Relaxed structures from a DFT study of Mo on Al's site in YAl3N4 (Cm)

They can include metastable forms and reference structures, such as a clean host or a free molecule. Learned potentials proposed many of the starting structures, and made any amorphous part.

A periodic cell (Al26MoN36Y9, charge +3), relaxed in r2SCAN:
72
Lattice="0 -9.8123 0 9.1326 0 5.0285 -8.6343 -4.9061 5.0669" pbc="T T T"
Y -0.01 -9.814 0.005
N 0.148 -4.908 1.348
N 0.172 -8.18 1.377
N 0.17 -1.634 1.377
Al 1.919 -8.181 1.97
Al 1.919 -1.631 1.967
Al 1.854 -4.907 2.083
Al -1.347 -8.091 2.406
Al -1.342 -4.906 2.442
Al -1.348 -1.721 2.408
N 4.721 -8.171 3.421
N 4.723 -4.908 3.423
N 4.718 -1.645 3.42
N -1.142 -9.812 3.45
N -1.201 -6.537 3.462
N -1.201 -3.276 3.462
N -4.655 -9.812 3.935
N 1.247 -11.397 3.957
N 1.246 -8.23 3.959
N -4.649 -6.538 3.956
N 1.305 -4.906 3.971
N -4.649 -3.273 3.957
Al 6.334 -8.18 4.449
Al -5.526 -4.907 4.446
Al 6.332 -1.633 4.449
Al -5.514 -11.459 4.473
Mo 0.419 -9.814 4.516
Al -5.515 -8.166 4.473
Al 0.352 -6.453 4.528
Al 6.332 -4.907 4.451
Al 0.352 -3.36 4.529
Y 3.265 -8.145 5.035
Y 3.254 -4.905 5.049
Y 3.263 -1.668 5.036
Y -8.616 -11.448 5.063
Y -2.749 -9.816 5.056
Y -8.618 -8.18 5.064
Y -2.742 -6.532 5.053
Y -2.743 -3.283 5.055
N 3.379 -9.811 6.327
N -2.573 -11.44 6.382
N 0.048 -9.816 6.422
N -2.574 -8.189 6.381
N 3.365 -6.546 6.386
N -2.549 -4.908 6.397
N 3.363 -3.264 6.388
N -5.81 -11.446 6.521
N -5.81 -8.18 6.521
N 6.046 -8.176 6.513
N 0.108 -6.542 6.505
N -5.79 -4.906 6.511
N 6.034 -4.904 6.499
N 0.107 -3.273 6.506
N 6.046 -1.633 6.512
Al 5.078 -9.812 7.107
Al 5.065 -6.529 7.132
Al 5.063 -3.28 7.132
Al -0.908 -11.527 7.163
Al -0.911 -8.096 7.163
Al -0.862 -4.907 7.152
Al -4.04 -11.439 7.511
Al -4.042 -8.19 7.51
Al 1.886 -6.536 7.497
Al -4.015 -4.907 7.516
Al 1.884 -3.275 7.498
Al 2.047 -9.811 7.576
N 2.002 -11.445 8.471
N 2.002 -8.177 8.471
N 1.979 -4.906 8.48
N -1.412 -11.453 9.006
N -1.414 -8.171 9.008
N -1.427 -4.907 9.01

A periodic cell (Al26MoN36Y9, charge +1, atomic moments summing to 1.8 μB), relaxed in r2SCAN:
72
Lattice="0 -9.8123 0 9.1326 0 5.0285 -8.6343 -4.9061 5.0669" pbc="T T T"
N 0.16 -8.166 1.331
N 0.151 -4.907 1.348
N 0.16 -1.644 1.333
Al 1.877 -8.161 2.026
Al 1.877 -1.651 2.027
Al 1.859 -4.906 2.079
Al -1.324 -8.141 2.427
Al -1.346 -4.906 2.438
Al -1.326 -1.669 2.427
N -1.184 -9.81 3.397
N 4.722 -8.172 3.41
N -1.218 -6.532 3.44
N 4.715 -4.907 3.426
N -1.217 -3.279 3.439
N 4.722 -1.642 3.41
N -4.647 -9.812 3.939
N 1.299 -8.101 3.919
N 1.3 -1.71 3.923
N -4.635 -6.538 3.965
N 1.301 -4.906 3.955
N -4.635 -3.274 3.966
Al -5.512 -11.454 4.481
Al -5.514 -8.171 4.481
Al 6.322 -8.184 4.459
Al 0.379 -6.49 4.474
Al -5.52 -4.907 4.467
Al 6.32 -4.907 4.459
Al 0.38 -3.323 4.476
Al 6.323 -1.629 4.457
Mo 0.46 -9.812 4.598
Y -2.72 -9.814 5.017
Y 3.245 -8.152 5.024
Y 3.229 -4.909 5.048
Y 3.245 -1.66 5.026
Y -2.717 -6.54 5.052
Y -8.625 -4.906 5.062
Y -2.717 -3.276 5.051
N 3.336 -9.812 6.344
N -2.558 -11.431 6.379
N -2.559 -8.198 6.38
N 3.367 -6.548 6.386
N -2.554 -4.908 6.393
N 3.367 -3.268 6.386
N -5.802 -11.441 6.514
N -5.803 -8.184 6.514
N 6.031 -8.181 6.502
N 0.101 -6.543 6.51
N -5.811 -4.906 6.524
N 6.027 -4.905 6.491
N 0.101 -3.272 6.51
N 6.029 -1.631 6.5
N 0.104 -9.814 6.622
Al 5.051 -9.812 7.1
Al 5.068 -6.538 7.131
Al -0.861 -4.907 7.149
Al 5.068 -3.273 7.131
Al -0.891 -11.488 7.174
Al -0.892 -8.138 7.175
Al -4.036 -11.436 7.499
Al 1.946 -9.813 7.55
Al -4.037 -8.19 7.499
Al 1.886 -6.544 7.493
Al -4.032 -4.907 7.503
Al 1.886 -3.27 7.493
N 2.014 -11.454 8.486
N 2.013 -8.172 8.486
N 1.999 -4.907 8.471
N -1.434 -11.455 9.02
N -1.433 -8.169 9.021
N -1.424 -4.906 9.014
Y 0.509 -11.437 10.085
Y 0.509 -8.186 10.087

A periodic cell (Al26MoN36Y9, charge -1, atomic moments summing to 1.7 μB), relaxed in r2SCAN:
72
Lattice="0 -9.8123 0 9.1326 0 5.0285 -8.6343 -4.9061 5.0669" pbc="T T T"
Y -0.043 -9.812 0.093
N 0.13 -4.906 1.318
N 0.169 -8.125 1.373
N 0.17 -1.686 1.372
Al 1.879 -8.146 2.094
Al 1.835 -4.905 2.07
Al 1.878 -1.662 2.093
Al -3.73 -9.816 2.21
Al -1.428 -8.097 2.325
Al -1.428 -1.713 2.325
Al -1.353 -4.905 2.436
N -1.833 -9.811 2.863
N 4.691 -8.165 3.399
N -1.237 -6.54 3.435
N 4.731 -4.905 3.43
N -1.237 -3.271 3.433
N 4.691 -1.644 3.397
N 1.243 -4.903 3.933
N 1.352 -8.066 3.969
N -4.636 -6.521 3.967
N -4.638 -3.289 3.967
N 1.345 -1.739 3.969
N -4.511 -9.81 4.137
Al 6.302 -8.147 4.433
Al 6.302 -1.666 4.432
Al -5.448 -11.421 4.511
Al -5.448 -8.202 4.512
Al 0.373 -6.516 4.472
Al -5.544 -4.906 4.497
Al 6.327 -4.906 4.469
Al 0.371 -3.294 4.472
Mo 0.778 -9.809 4.819
Y -2.43 -9.813 4.992
Y 3.174 -4.909 4.99
Y -2.723 -13.084 5.055
Y -2.722 -6.542 5.057
Y 3.329 -11.387 5.16
Y 3.333 -8.241 5.165
N -2.549 -11.439 6.389
N -2.548 -8.188 6.391
N 5.984 -8.007 6.358
N 3.317 -6.493 6.389
N -2.567 -4.906 6.403
N 3.315 -3.323 6.388
N 5.986 -1.809 6.356
N -5.813 -11.438 6.541
N -5.814 -8.184 6.542
N 0.097 -6.539 6.534
N -5.83 -4.904 6.538
N 6.021 -4.906 6.497
N 0.097 -3.273 6.534
N 3.659 -9.818 6.584
N 0.123 -9.813 6.752
Al 5.034 -6.497 7.101
Al 5.032 -3.315 7.101
Al -0.878 -11.48 7.189
Al -0.879 -8.145 7.189
Al -0.871 -4.906 7.166
Al -4.044 -11.427 7.488
Al 2.064 -9.813 7.54
Al -4.044 -8.197 7.489
Al 1.879 -6.529 7.525
Al -4.06 -4.904 7.51
Al 1.878 -3.283 7.525
N 2.077 -11.455 8.502
N 2.079 -8.17 8.501
N 1.945 -4.907 8.546
N -1.412 -11.445 9.015
N -1.412 -8.179 9.015
N -1.44 -4.906 9.023
Y 0.542 -11.448 10.057
Y 0.542 -8.176 10.057

A periodic cell (Al26MoN36Y9, charge -3), relaxed in r2SCAN:
72
Lattice="0 -9.8123 0 9.1326 0 5.0285 -8.6343 -4.9061 5.0669" pbc="T T T"
Y -0.05 -9.807 0.073
N 0.157 -8.111 1.327
N 0.106 -4.908 1.284
N 0.158 -1.702 1.322
Al 1.852 -8.136 2.102
Al 1.804 -4.906 2.051
Al 1.85 -1.674 2.101
Al -3.7 -9.814 2.249
Al -1.425 -8.096 2.3
Al -1.425 -1.721 2.298
Al -1.366 -4.908 2.411
N -1.811 -9.815 2.835
N 4.67 -8.172 3.391
N -1.255 -6.539 3.405
N 4.695 -4.908 3.426
N -1.255 -3.277 3.402
N 4.668 -1.642 3.388
N 1.366 -8.043 3.932
N 1.193 -4.903 3.913
N 1.363 -1.766 3.933
N 7.171 -9.812 3.954
N -4.645 -6.519 3.952
N -4.647 -3.29 3.952
N -4.434 -9.812 4.163
Al 6.272 -8.144 4.437
Al 0.365 -6.554 4.432
Al 0.363 -3.256 4.432
Al 6.269 -1.668 4.435
Al -5.442 -11.389 4.473
Al -5.441 -8.234 4.475
Al -5.559 -4.905 4.483
Al 6.295 -4.906 4.46
Mo 0.829 -9.811 4.913
Y -2.73 -13.073 5.036
Y -2.242 -9.812 5.02
Y -2.729 -6.552 5.038
Y 3.128 -4.91 4.971
Y 3.292 -11.352 5.17
Y 3.294 -8.276 5.173
N -2.613 -11.456 6.383
N -2.614 -8.172 6.383
N 5.998 -7.984 6.357
N 3.305 -6.48 6.376
N -2.595 -4.905 6.389
N 3.304 -3.335 6.375
N 5.999 -1.831 6.354
N -5.841 -11.429 6.52
N -5.84 -8.195 6.52
N 0.063 -6.538 6.539
N -5.854 -4.906 6.512
N 6.006 -4.907 6.485
N 0.063 -3.273 6.538
N 3.734 -9.817 6.609
N -0.061 -9.812 6.807
Al 5.018 -6.495 7.083
Al 5.017 -3.317 7.082
Al -0.94 -11.471 7.184
Al -0.941 -8.153 7.183
Al -0.898 -4.905 7.157
Al 1.979 -9.813 7.348
Al -4.092 -11.435 7.478
Al -4.091 -8.194 7.477
Al 1.864 -6.551 7.502
Al -4.096 -4.907 7.504
Al 1.862 -3.264 7.501
N 2.085 -11.437 8.464
N 2.087 -8.188 8.467
N 1.934 -4.907 8.523
N -1.451 -11.449 9.015
N -1.453 -8.173 9.014
Y 0.539 -11.437 10
Y 0.537 -8.195 9.999

A periodic cell (Al26MoN36Y9, charge -3, atomic moments summing to 1.5 μB), relaxed in r2SCAN:
72
Lattice="0 -9.8123 0 9.1326 0 5.0285 -8.6343 -4.9061 5.0669" pbc="T T T"
Y -0.054 -9.821 0.087
N 0.159 -8.12 1.345
N 0.107 -4.919 1.293
N 0.162 -1.722 1.326
Al 1.853 -8.135 2.12
Al 1.802 -4.913 2.066
Al 1.869 -1.697 2.08
Al -3.712 -9.82 2.255
Al -1.425 -8.104 2.319
Al -1.423 -1.736 2.31
Al -1.364 -4.922 2.426
N -1.805 -9.827 2.849
N 4.667 -8.177 3.409
N -1.255 -6.55 3.426
N 4.696 -4.907 3.437
N -1.257 -3.294 3.41
N 4.666 -1.646 3.403
N 1.181 -4.909 3.925
N 1.403 -1.834 3.907
N 7.163 -9.817 3.975
N 1.371 -8.023 3.959
N 7.178 -6.555 3.966
N -4.648 -6.528 3.959
N -4.636 -3.3 3.971
N 7.168 -3.259 3.975
N -4.431 -9.827 4.16
Al -5.439 -11.401 4.483
Al -5.438 -8.248 4.466
Al 6.27 -8.149 4.455
Al 0.364 -6.552 4.466
Al -5.553 -4.911 4.5
Al 6.299 -4.911 4.471
Al 0.354 -3.264 4.464
Al 6.264 -1.67 4.458
Mo 0.802 -9.907 4.78
Y -2.258 -9.812 5.044
Y -2.735 -6.545 5.049
Y 3.12 -4.912 4.97
Y -2.717 -13.074 5.056
Y 3.307 -11.379 5.202
Y 3.293 -8.253 5.175
N -2.607 -11.451 6.409
N -2.601 -8.167 6.396
N 5.993 -8.002 6.377
N 3.306 -6.479 6.386
N -2.596 -4.905 6.406
N 3.309 -3.353 6.399
N 5.982 -1.825 6.378
N -5.837 -11.438 6.53
N -5.832 -8.209 6.508
N -5.855 -4.913 6.523
N 6.008 -4.918 6.496
N 3.708 -9.806 6.612
N 0.065 -6.531 6.561
N 0.066 -3.294 6.567
N -0.052 -9.787 6.899
Al 5.02 -6.502 7.094
Al 5.024 -3.332 7.103
Al -0.914 -11.451 7.187
Al -0.93 -8.156 7.207
Al -0.9 -4.91 7.18
Al 1.932 -9.845 7.359
Al -4.087 -11.434 7.493
Al -4.084 -8.198 7.484
Al 1.866 -6.546 7.518
Al -4.096 -4.913 7.518
Al 1.859 -3.282 7.515
N 2.086 -11.457 8.473
N 2.089 -8.199 8.453
N 1.939 -4.915 8.548
Y 0.533 -11.447 10.007
Y 0.534 -8.212 9.991

A periodic cell (Al26MoN36Y9, charge -2, atomic moments summing to 0.9 μB), relaxed in r2SCAN:
72
Lattice="0 -9.8123 0 9.1326 0 5.0285 -8.6343 -4.9061 5.0669" pbc="T T T"
Y -0.044 -9.813 0.091
N 0.168 -8.117 1.349
N 0.125 -4.906 1.309
N 0.169 -1.695 1.348
Al 1.87 -8.14 2.103
Al 1.826 -4.904 2.071
Al 1.869 -1.667 2.103
Al -3.716 -9.815 2.225
Al -1.42 -8.098 2.315
Al -1.42 -1.715 2.313
Al -1.353 -4.906 2.432
N -1.821 -9.812 2.836
N 4.687 -8.168 3.399
N -1.241 -6.542 3.421
N 4.715 -4.905 3.442
N -1.241 -3.272 3.419
N 4.686 -1.639 3.396
N 1.38 -8.049 3.944
N 1.222 -4.903 3.929
N 1.374 -1.756 3.943
N 7.188 -9.812 3.96
N -4.625 -6.519 3.969
N -4.628 -3.29 3.969
N -4.462 -9.811 4.149
Al 6.29 -8.147 4.44
Al 0.378 -6.547 4.449
Al 0.377 -3.264 4.45
Al 6.29 -1.666 4.439
Al -5.429 -11.408 4.51
Al -5.428 -8.215 4.511
Al -5.537 -4.905 4.502
Al 6.317 -4.906 4.47
Mo 0.769 -9.811 4.938
Y -2.314 -9.812 4.996
Y 3.149 -4.909 4.989
Y -2.711 -13.072 5.054
Y -2.71 -6.55 5.056
Y 3.3 -11.383 5.16
Y 3.302 -8.247 5.163
N -2.573 -11.438 6.398
N -2.574 -8.187 6.4
N 5.989 -7.997 6.36
N 3.318 -6.488 6.39
N -2.569 -4.904 6.397
N 3.317 -3.329 6.39
N 5.989 -1.818 6.357
N -5.817 -11.43 6.536
N -5.816 -8.192 6.536
N 0.089 -6.539 6.548
N -5.833 -4.904 6.529
N 6.021 -4.906 6.496
N 0.09 -3.273 6.547
N 3.686 -9.818 6.59
N 0.078 -9.812 6.831
Al 5.034 -6.496 7.099
Al 5.032 -3.316 7.098
Al -0.901 -11.484 7.191
Al -0.902 -8.14 7.192
Al -0.875 -4.905 7.169
Al -4.062 -11.426 7.492
Al 2.061 -9.813 7.494
Al -4.062 -8.196 7.492
Al 1.883 -6.536 7.524
Al -4.068 -4.904 7.506
Al 1.881 -3.276 7.524
N 2.098 -11.451 8.501
N 2.1 -8.174 8.501
N 1.952 -4.907 8.546
N -1.424 -11.449 9.022
N -1.426 -8.175 9.022
Y 0.546 -11.437 10.036
Y 0.546 -8.188 10.036

A periodic cell (Al26MoN36Y9, charge -2, atomic moments summing to 2.3 μB), relaxed in r2SCAN:
72
Lattice="0 -9.8123 0 9.1326 0 5.0285 -8.6343 -4.9061 5.0669" pbc="T T T"
Y -0.039 -9.809 0.09
N 0.126 -4.905 1.31
N 0.168 -8.115 1.359
N 0.171 -1.692 1.359
Al 1.881 -8.121 2.097
Al 1.827 -4.904 2.073
Al 1.88 -1.685 2.101
Al -3.744 -9.811 2.219
Al -1.431 -8.093 2.315
Al -1.429 -1.719 2.315
Al -1.356 -4.906 2.433
N -1.818 -9.813 2.837
N 4.688 -8.171 3.402
N -1.248 -6.537 3.421
N 4.714 -4.907 3.444
N -1.247 -3.275 3.423
N 4.687 -1.643 3.402
N 1.397 -7.995 3.935
N 1.206 -4.903 3.927
N 1.394 -1.809 3.941
N 7.185 -9.812 3.969
N -4.621 -6.519 3.974
N -4.621 -3.29 3.973
N -4.477 -9.812 4.13
Al 6.293 -8.143 4.44
Al 6.293 -1.67 4.44
Al -5.43 -11.413 4.511
Al -5.43 -8.211 4.512
Al 0.375 -6.534 4.457
Al -5.531 -4.905 4.51
Al 6.316 -4.906 4.473
Al 0.376 -3.274 4.459
Mo 0.752 -9.805 4.746
Y -2.354 -9.812 4.998
Y 3.141 -4.907 4.982
Y -2.704 -13.075 5.064
Y -2.703 -6.554 5.064
Y 3.302 -11.395 5.153
Y 3.303 -8.231 5.153
N -2.555 -11.431 6.404
N -2.556 -8.197 6.407
N 5.972 -8.008 6.362
N 3.316 -6.485 6.396
N -2.568 -4.908 6.408
N 3.316 -3.33 6.396
N 5.974 -1.804 6.362
N -5.807 -11.427 6.527
N -5.807 -8.194 6.528
N -5.836 -4.904 6.534
N 6.018 -4.906 6.496
N 3.63 -9.815 6.585
N 0.097 -6.531 6.554
N 0.096 -3.282 6.555
N 0.126 -9.814 6.851
Al 5.032 -6.494 7.104
Al 5.033 -3.318 7.102
Al -0.863 -11.449 7.18
Al -0.862 -8.177 7.179
Al -0.871 -4.907 7.179
Al -4.049 -11.425 7.494
Al 2.019 -9.814 7.532
Al -4.05 -8.201 7.495
Al 1.881 -6.529 7.532
Al -4.069 -4.907 7.512
Al 1.88 -3.286 7.531
N 2.099 -11.463 8.508
N 2.099 -8.166 8.509
N 1.961 -4.907 8.557
N -1.429 -11.448 9.02
N -1.43 -8.175 9.02
Y 0.536 -11.437 10.037
Y 0.535 -8.184 10.038

A periodic cell (Al26MoN36Y9, atomic moments summing to 0.9 μB), relaxed in r2SCAN:
72
Lattice="0 -9.8123 0 9.1326 0 5.0285 -8.6343 -4.9061 5.0669" pbc="T T T"
N 0.171 -8.132 1.282
N 0.136 -4.906 1.338
N 0.172 -1.677 1.284
Al 1.858 -8.142 2.029
Al 1.858 -1.667 2.029
Al 1.846 -4.906 2.071
Al -1.298 -8.141 2.409
Al -1.375 -4.905 2.419
Al -1.3 -1.665 2.409
N -1.161 -9.809 3.277
N 4.697 -8.167 3.416
N -1.253 -6.517 3.427
N 4.708 -4.907 3.419
N -1.252 -3.292 3.425
N 4.697 -1.644 3.414
N 1.234 -8.037 3.887
N 1.287 -4.904 3.943
N 1.234 -1.773 3.893
N -4.579 -9.811 3.978
N -4.641 -6.531 3.951
N -4.642 -3.279 3.953
Al -5.485 -11.444 4.487
Al -5.485 -8.179 4.487
Al 6.301 -8.179 4.468
Al 0.354 -6.477 4.452
Al -5.532 -4.906 4.464
Al 6.305 -4.907 4.453
Al 0.353 -3.335 4.453
Al 6.301 -1.633 4.467
Mo 0.529 -9.813 4.66
Y 3.169 -11.416 5.007
Y -2.598 -9.812 4.981
Y 9.122 -9.812 5.028
Y 3.166 -8.211 5.004
Y -2.732 -6.542 5.047
Y 3.215 -4.909 5.033
Y -2.732 -3.275 5.046
N -2.557 -11.429 6.374
N 3.44 -9.813 6.403
N -2.558 -8.2 6.376
N 3.35 -6.565 6.357
N -2.572 -4.908 6.394
N 3.349 -3.252 6.359
N -5.8 -11.433 6.51
N -5.799 -8.19 6.51
N 6.053 -8.163 6.488
N 0.09 -6.54 6.518
N -5.826 -4.906 6.526
N 6.002 -4.906 6.469
N 0.09 -3.276 6.518
N 6.052 -1.648 6.488
N 0.148 -9.815 6.659
Al 5.126 -9.811 7.116
Al 5.055 -6.554 7.104
Al 5.055 -3.259 7.105
Al -0.894 -11.493 7.174
Al -0.894 -8.133 7.175
Al -0.876 -4.907 7.152
Al -4.041 -11.431 7.492
Al -4.043 -8.194 7.494
Al 1.893 -6.545 7.488
Al -4.054 -4.905 7.507
Al 1.891 -3.269 7.489
Al 2.009 -9.813 7.551
N 2.045 -11.452 8.486
N 2.046 -8.174 8.487
N 1.987 -4.907 8.471
N -1.448 -11.455 9.014
N -1.447 -8.169 9.016
N -1.445 -4.906 9.012
Y 0.508 -11.419 10.047
Y 0.509 -8.203 10.05

A periodic cell (Al26MoN36Y9, atomic moments summing to 2.5 μB), relaxed in r2SCAN:
72
Lattice="0 -9.8123 0 9.1326 0 5.0285 -8.6343 -4.9061 5.0669" pbc="T T T"
N 0.159 -8.155 1.296
N 0.143 -4.907 1.328
N 0.158 -1.659 1.296
Al 1.87 -8.151 2.009
Al 1.867 -1.661 2.01
Al 1.852 -4.905 2.059
Al -1.326 -8.151 2.407
Al -1.354 -4.906 2.421
Al -1.326 -1.66 2.408
N -1.251 -9.811 3.317
N 4.684 -8.174 3.426
N -1.228 -6.529 3.421
N 4.71 -4.907 3.413
N -1.228 -3.283 3.421
N 4.683 -1.637 3.426
N 1.289 -8.058 3.864
N -4.634 -6.534 3.949
N 1.291 -4.904 3.931
N -4.635 -3.278 3.949
N 1.285 -1.748 3.866
N -4.586 -9.812 3.996
Al 0.374 -6.487 4.446
Al 0.373 -3.322 4.447
Al -5.492 -11.444 4.476
Al -5.493 -8.181 4.476
Al 6.298 -8.18 4.46
Al -5.525 -4.907 4.46
Al 6.31 -4.906 4.45
Al 6.297 -1.631 4.461
Mo 0.555 -9.808 4.6
Y -2.646 -9.812 5.034
Y -2.718 -6.542 5.039
Y 3.214 -4.907 5.023
Y -2.72 -3.273 5.039
Y 3.186 -11.406 5.058
Y 3.189 -8.221 5.059
N -2.562 -11.453 6.39
N -2.563 -8.174 6.391
N 3.354 -6.546 6.362
N -2.574 -4.907 6.39
N 3.353 -3.268 6.363
N -5.805 -11.437 6.501
N 3.451 -9.815 6.451
N -5.803 -8.186 6.502
N 6.04 -8.158 6.479
N 0.097 -6.542 6.503
N -5.817 -4.906 6.507
N 6.016 -4.905 6.477
N 0.097 -3.272 6.504
N 6.041 -1.655 6.479
N 0.104 -9.812 6.686
Al 5.139 -9.813 7.145
Al 5.058 -6.543 7.105
Al -0.875 -4.907 7.14
Al 5.058 -3.268 7.105
Al -0.888 -11.479 7.177
Al -0.889 -8.146 7.178
Al -4.049 -11.445 7.498
Al 1.944 -9.813 7.523
Al -4.049 -8.18 7.499
Al 1.89 -6.542 7.485
Al -4.053 -4.906 7.507
Al 1.888 -3.272 7.487
N 2.033 -11.459 8.481
N 2.034 -8.167 8.48
N 1.992 -4.907 8.468
N -1.447 -11.458 9.019
N -1.448 -8.165 9.021
N -1.444 -4.905 9.003
Y 0.507 -11.434 10.055
Y 0.507 -8.192 10.055
Y 0.491 -4.908 10.081

A periodic cell (Al26MoN36Y9, charge +2, atomic moments summing to 0.9 μB), relaxed in r2SCAN:
72
Lattice="0 -9.8123 0 9.1326 0 5.0285 -8.6343 -4.9061 5.0669" pbc="T T T"
N 0.143 -4.908 1.347
N 0.173 -8.166 1.351
N 0.173 -1.648 1.352
Al 1.902 -8.168 1.994
Al 1.903 -1.646 1.995
Al 1.85 -4.907 2.082
Al -1.343 -8.112 2.4
Al -1.357 -4.907 2.434
Al -1.342 -1.701 2.403
N -1.173 -9.811 3.378
N 4.712 -8.169 3.416
N -1.227 -6.533 3.446
N 4.718 -4.909 3.422
N -1.226 -3.281 3.446
N 4.712 -1.645 3.417
N -4.648 -9.812 3.934
N 1.22 -8.165 3.952
N -4.647 -6.539 3.955
N 1.294 -4.907 3.965
N -4.648 -3.275 3.956
N 1.222 -1.648 3.955
Al -5.528 -4.908 4.449
Al -5.516 -11.453 4.465
Mo 0.411 -9.813 4.53
Al -5.519 -8.172 4.466
Al 6.323 -8.178 4.451
Al 0.343 -6.467 4.506
Al 6.324 -4.907 4.453
Al 0.345 -3.347 4.506
Al 6.324 -1.635 4.451
Y -2.726 -9.818 5.02
Y 3.231 -8.15 5.021
Y 3.24 -4.903 5.044
Y 3.231 -1.662 5.023
Y 9.126 -0.002 5.03
Y -2.738 -6.537 5.055
Y -2.738 -3.281 5.054
N 3.366 -9.812 6.33
N -2.558 -11.431 6.376
N -2.561 -8.2 6.377
N 3.36 -6.551 6.378
N -2.557 -4.908 6.398
N 3.359 -3.261 6.379
N -5.806 -11.441 6.516
N 0.14 -9.817 6.539
N -5.805 -8.186 6.517
N 6.037 -8.178 6.499
N 0.099 -6.54 6.508
N -5.805 -4.907 6.522
N 6.021 -4.905 6.487
N 0.099 -3.277 6.508
N 6.039 -1.635 6.499
Al 5.066 -9.814 7.097
Al 5.062 -6.536 7.124
Al 5.062 -3.274 7.125
Al -0.889 -11.498 7.161
Al -0.892 -8.128 7.163
Al -0.866 -4.908 7.152
Al -4.034 -11.434 7.501
Al 1.969 -9.813 7.535
Al -4.036 -8.193 7.505
Al 1.882 -6.541 7.493
Al -4.027 -4.907 7.512
Al 1.881 -3.274 7.493
N 2.006 -11.449 8.471
N 2.006 -8.178 8.471
N 1.981 -4.907 8.476
N -1.423 -11.452 9.007
N -1.422 -8.173 9.01
N -1.432 -4.906 9.013
Y 0.512 -11.437 10.08
Y 0.513 -8.189 10.082

A periodic cell (Al26MoN36Y9, charge +3), relaxed in r2SCAN:
72
Lattice="0 -9.8123 0 9.1326 0 5.0285 -8.6343 -4.9061 5.0669" pbc="T T T"
N 0.172 -8.185 1.335
N 0.152 -4.908 1.333
N 0.17 -1.631 1.335
Al 1.809 -8.078 2.14
Al 1.831 -4.907 2.098
Al 1.808 -1.736 2.138
Al -1.316 -8.188 2.445
Al -1.328 -4.908 2.431
Al -1.316 -1.629 2.447
N -1.195 -9.814 3.426
N 4.734 -8.186 3.412
N -1.2 -6.552 3.42
N 4.7 -4.908 3.437
N -1.201 -3.266 3.422
N 4.738 -1.629 3.413
N -4.608 -9.815 3.974
N 1.307 -8.169 3.982
N -4.613 -6.546 3.957
N 1.276 -4.908 3.958
N -4.619 -3.271 3.956
N 1.304 -1.646 3.98
Al -5.497 -4.91 4.315
Al -5.519 -11.441 4.462
Al 0.409 -9.815 4.477
Al -5.517 -8.188 4.462
Al 6.393 -8.16 4.524
Al 0.403 -6.537 4.471
Al 6.318 -4.908 4.467
Al 0.402 -3.28 4.472
Al 6.393 -1.654 4.527
Y -2.667 -9.81 5.044
Y -2.679 -6.558 4.995
Y -2.684 -3.254 4.993
Y 9.129 -0.002 5.026
Y 3.216 -11.47 5.093
Y 3.218 -8.166 5.098
Y 3.193 -4.913 5.053
N -2.593 -11.483 6.389
N 3.35 -9.82 6.392
N -2.592 -8.142 6.389
N 3.364 -6.54 6.406
N 3.361 -3.283 6.404
N -5.818 -11.443 6.536
N 0.074 -9.813 6.509
N -5.817 -8.184 6.537
N 6.026 -8.185 6.475
N 0.083 -6.537 6.51
N -2.589 -4.907 6.458
N 6.034 -4.908 6.489
N 0.084 -3.279 6.51
N 6.028 -1.634 6.479
N -5.725 -4.909 6.585
Al -0.873 -11.45 7.137
Al 5.066 -9.816 7.136
Al -0.873 -8.176 7.139
Al 5.086 -6.539 7.107
Al 5.083 -3.279 7.107
Al -0.749 -4.908 7.167
Al -4.082 -11.371 7.455
Al 1.853 -9.816 7.493
Al -4.081 -8.256 7.455
Al 1.87 -6.563 7.494
Mo -4.051 -4.907 7.537
Al 1.87 -3.257 7.495
N 2 -11.447 8.474
N 2.002 -8.185 8.474
N 1.974 -4.91 8.467
N -1.44 -11.454 9.004
N -1.441 -8.171 9.006
N -1.457 -4.907 8.984
Y 0.508 -11.441 10.083
Y 0.51 -8.187 10.082

A periodic cell (Al26MoN36Y9, charge +1, atomic moments summing to 1.8 μB), relaxed in r2SCAN:
72
Lattice="0 -9.8123 0 9.1326 0 5.0285 -8.6343 -4.9061 5.0669" pbc="T T T"
N 0.149 -8.206 1.317
N 0.144 -1.598 1.317
N 0.148 -4.901 1.36
Al 1.862 -8.198 2.07
Al 1.846 -4.9 2.094
Al 1.857 -1.603 2.07
Al -1.34 -4.9 2.447
Al -1.311 -8.171 2.462
Al -1.313 -1.629 2.464
N -1.216 -9.806 3.437
N -1.213 -6.538 3.438
N 4.733 -4.901 3.42
N -1.215 -3.264 3.441
N 4.712 -8.021 3.519
N 4.711 -1.776 3.52
N 6.992 -9.806 3.853
N 1.27 -8.17 3.935
N 1.266 -1.628 3.935
N -4.604 -9.805 3.972
N -4.668 -6.524 3.963
N 1.292 -4.899 3.961
N -4.671 -3.273 3.963
Al -5.518 -11.428 4.473
Al 0.395 -9.805 4.455
Al -5.517 -8.182 4.474
Al 6.324 -8.075 4.546
Al 0.404 -6.535 4.458
Al -5.57 -4.899 4.519
Al 6.347 -4.901 4.457
Al 0.403 -3.265 4.459
Al 6.322 -1.725 4.547
Y -2.742 -13.056 4.999
Y 8.979 -9.808 4.995
Y -2.74 -6.555 4.998
Y 3.228 -4.902 5.032
Y 3.153 -11.466 5.073
Y -8.579 -11.436 5.078
Y -2.676 -9.803 5.069
Y -8.58 -8.178 5.077
Y 3.157 -8.151 5.073
N -2.402 -4.899 6.319
N -2.562 -11.469 6.399
N 3.372 -9.809 6.377
N -2.564 -8.139 6.401
N 3.355 -6.519 6.397
N 3.353 -3.285 6.396
N -5.825 -11.436 6.512
N 0.1 -9.804 6.5
N -5.825 -8.176 6.513
N 6.04 -8.161 6.517
N 0.143 -6.547 6.516
N -5.803 -4.903 6.536
N 6.026 -4.899 6.499
N 0.143 -3.252 6.516
N 6.039 -1.642 6.519
Al -0.846 -11.444 7.141
Al 5.073 -9.807 7.131
Al -0.849 -8.164 7.143
Al 5.055 -6.52 7.13
Al -0.716 -4.9 7.088
Al 5.053 -3.28 7.13
Al -4.074 -11.39 7.475
Al 1.877 -9.805 7.488
Al -4.075 -8.223 7.477
Al 1.893 -6.539 7.519
Al 1.893 -3.26 7.521
Mo -3.711 -4.897 7.706
N 2.013 -11.427 8.471
N 2.014 -8.184 8.47
N 1.924 -4.9 8.522
N -1.381 -11.432 9.023
N -1.383 -8.179 9.024
